Relaxed point defects in MgSiAs2 (I-42d)

Each is one defect in a periodic cell, named by the atoms that it adds and removes. Nearby atoms may have rearranged, and its site needn't be the most stable one. Unless it was free, the lattice is the bulk crystal's, which may come from another functional.

Li in place of one Mg atom (As24LiMg11Si12, charge +1), loosely relaxed in r2SCAN:
48
Lattice="-8.8743 2.9581 -5.3457 -2.9581 8.8743 5.3457 2.9581 8.8743 -5.3457" pbc="T T T"
Mg -5.813 9.076 -8.472
Mg -5.922 14.765 -8.033
Si -2.659 11.395 -7.618
As -7.327 7.526 -7.023
As -4.522 10.509 -6.671
As -7.385 13.051 -6.681
Si -6.157 6.081 -5.626
Mg -8.858 14.766 -5.367
Mg -2.99 8.784 -5.278
Si -5.962 11.823 -5.264
Si -5.778 17.593 -5.314
Mg -2.88 14.756 -5.174
Si 0.111 11.896 -5.142
As -7.887 4.667 -4.787
As 1.165 7.518 -4.162
As -4.803 7.297 -4.068
As -7.236 10.333 -3.965
As -1.268 10.375 -3.984
As -7.124 16.197 -4.048
As -4.649 13.265 -3.946
Mg -3.02 5.914 -2.75
Si -5.933 8.83 -2.69
Si -0.037 8.854 -2.663
Si -5.944 14.75 -2.653
Mg -8.952 11.82 -2.641
Mg -2.946 11.828 -2.594
Si 0.071 14.845 -2.526
Mg -2.724 17.762 -2.294
As -1.564 7.607 -1.353
As -7.513 13.564 -1.352
As -7.28 7.475 -1.323
As -4.482 10.113 -1.336
As -1.469 13.553 -1.285
As -4.47 16.041 -1.335
As -4.338 4.178 -1.242
As -10.217 10.083 -1.161
As -1.054 1.934 -1.024
Li -0.119 17.39 -0.255
Mg -0.004 5.944 -0.071
Mg -5.995 11.854 -0.08
Si -2.998 8.89 0.031
Si -3.008 14.791 0.007
As -1.697 10.379 1.322
As -4.316 13.297 1.265
As -7.453 10.249 1.433
As -1.643 4.55 1.462
As -4.183 7.442 1.49
Si -2.874 11.999 2.568

Li in place of one Mg atom (As24LiMg11Si12, atomic moments summing to 0.5 μB), relaxed in r2SCAN:
48
Lattice="-8.8743 2.9581 -5.3457 -2.9581 8.8743 5.3457 2.9581 8.8743 -5.3457" pbc="T T T"
Mg -5.906 8.916 -8.093
As -7.369 7.222 -6.7
As -4.453 10.588 -6.704
As -7.408 13.105 -6.692
Si -5.904 5.931 -5.356
Mg -2.966 8.889 -5.379
Si -5.935 11.841 -5.353
Mg -8.87 8.886 -5.346
Mg -8.875 14.786 -5.336
Si -5.899 17.727 -5.347
As -7.196 4.403 -4.121
As 1.271 7.451 -4.078
As -4.64 7.411 -4.013
As -7.196 10.369 -3.991
As -1.291 10.366 -4.021
As -4.644 13.302 -4.014
As -7.165 16.256 -4.008
Si -5.926 2.965 -2.712
Mg -8.861 5.867 -2.731
Mg -2.952 5.932 -2.68
Si -5.918 8.877 -2.681
Si -0.008 8.878 -2.704
Mg -2.968 11.83 -2.66
Si -5.911 14.771 -2.68
Mg -8.91 11.816 -2.617
Si 0.026 14.793 -2.634
Mg -2.917 17.733 -2.608
As -4.443 4.234 -1.363
As -7.394 7.588 -1.362
As -1.448 1.713 -1.262
As -1.477 7.623 -1.339
As -4.443 10.131 -1.32
As -7.393 13.528 -1.337
As -1.48 13.521 -1.325
As -4.442 16.036 -1.324
As -10.377 10.142 -1.242
Si -2.976 2.984 0.005
Mg -5.909 5.919 0.009
Si -2.954 8.877 0.014
Mg -5.921 11.829 0.006
Si -2.951 14.785 0.02
Li -0.004 17.728 -0.017
As -1.687 4.445 1.343
As -4.232 13.301 1.349
As -4.206 7.39 1.36
As -7.582 10.334 1.359
As -1.684 10.353 1.36
Si -2.945 11.836 2.696

Li in place of one Mg atom (As48LiMg23Si24, charge -1), relaxed in r2SCAN:
96
Lattice="-5.9162 5.9162 -10.6914 -8.8743 -8.8743 -5.3457 -8.8743 8.8743 5.3457" pbc="T T T"
As -13.109 -1.535 -14.776
Mg -14.773 -0.048 -13.435
As -13.323 1.678 -12.055
As -13.3 -4.229 -12.039
As -19.216 1.69 -12.025
Mg -11.833 -5.914 -10.688
Si -14.786 -2.959 -10.715
Mg -11.835 -0.005 -10.71
Si -14.789 2.949 -10.707
Si -8.868 2.964 -10.673
Mg -17.759 5.909 -10.691
As -10.134 -4.437 -9.354
As -13.527 -1.481 -9.361
As -16.055 1.477 -9.358
As -10.147 1.468 -9.359
As -19.441 4.422 -9.35
As -13.526 4.431 -9.363
As -7.591 4.479 -9.427
As -16.055 7.391 -9.361
As -10.135 7.405 -9.356
Mg -5.926 3 -8.083
Si -8.86 5.894 -8.051
Mg -11.829 -2.958 -8.022
Si -14.79 -0.002 -8.019
Si -8.875 0.005 -8.014
Mg -17.749 2.956 -8.017
Mg -11.828 2.955 -8.019
Si -20.713 5.933 -8.044
Si -14.79 5.912 -8.02
Mg -17.749 8.878 -8.018
Mg -11.825 8.877 -8.024
As -16.267 -1.266 -6.676
As -10.35 -1.266 -6.67
As -13.313 1.266 -6.682
As -7.373 1.277 -6.705
As -16.262 4.646 -6.676
As -10.348 4.653 -6.69
As -19.224 7.178 -6.693
As -13.313 7.184 -6.686
As -7.396 7.177 -6.702
As -16.276 10.565 -6.682
As -10.301 -7.198 -6.609
Si -11.823 -5.92 -5.371
Mg -8.866 2.957 -5.365
Si -11.829 5.916 -5.355
Mg -8.864 8.863 -5.36
Si -11.84 11.839 -5.369
Mg -8.867 -2.97 -5.344
Si -17.746 0 -5.328
Si -11.838 0 -5.338
Si -5.906 0.009 -5.348
Mg -14.795 2.95 -5.328
Si -17.751 5.918 -5.348
Mg -14.792 8.882 -5.342
Li -14.792 14.78 -5.347
As -10.576 -4.437 -4.014
As -13.11 -1.461 -3.986
As -7.174 -1.476 -4.016
As -16.489 1.485 -3.992
As -10.564 1.485 -4.015
As -4.635 1.469 -3.99
As -13.091 4.442 -4.012
As -7.175 4.437 -4.024
As -16.485 7.394 -4.004
As -10.564 7.391 -4.011
As -13.081 10.35 -4.012
Si -11.833 -2.96 -2.677
Si -5.911 -2.957 -2.671
Mg -8.87 0 -2.678
Si -11.828 2.962 -2.67
Si -5.907 2.967 -2.677
Mg -14.787 5.918 -2.666
Mg -8.864 5.914 -2.677
Si -11.824 8.875 -2.67
Mg -14.836 -0.014 -2.609
Mg -2.913 0.017 -2.609
Si -17.769 2.952 -2.642
As -10.353 -1.693 -1.342
As -4.436 -1.701 -1.334
As -13.305 1.701 -1.337
As -7.389 1.695 -1.342
As -16.254 4.223 -1.341
As -10.347 4.229 -1.337
As -4.445 4.237 -1.334
As -13.3 7.609 -1.332
As -10.346 10.138 -1.329
Mg -5.904 0.002 -0.001
Si -14.795 2.946 0.018
Si -8.869 2.958 -0.001
Mg -11.822 5.922 0.017
Mg -5.918 5.919 0.021
As -13.524 4.443 1.334
As -7.617 4.435 1.346
As -10.134 7.393 1.352
Si -8.854 5.927 2.705
As -7.443 7.198 4.08
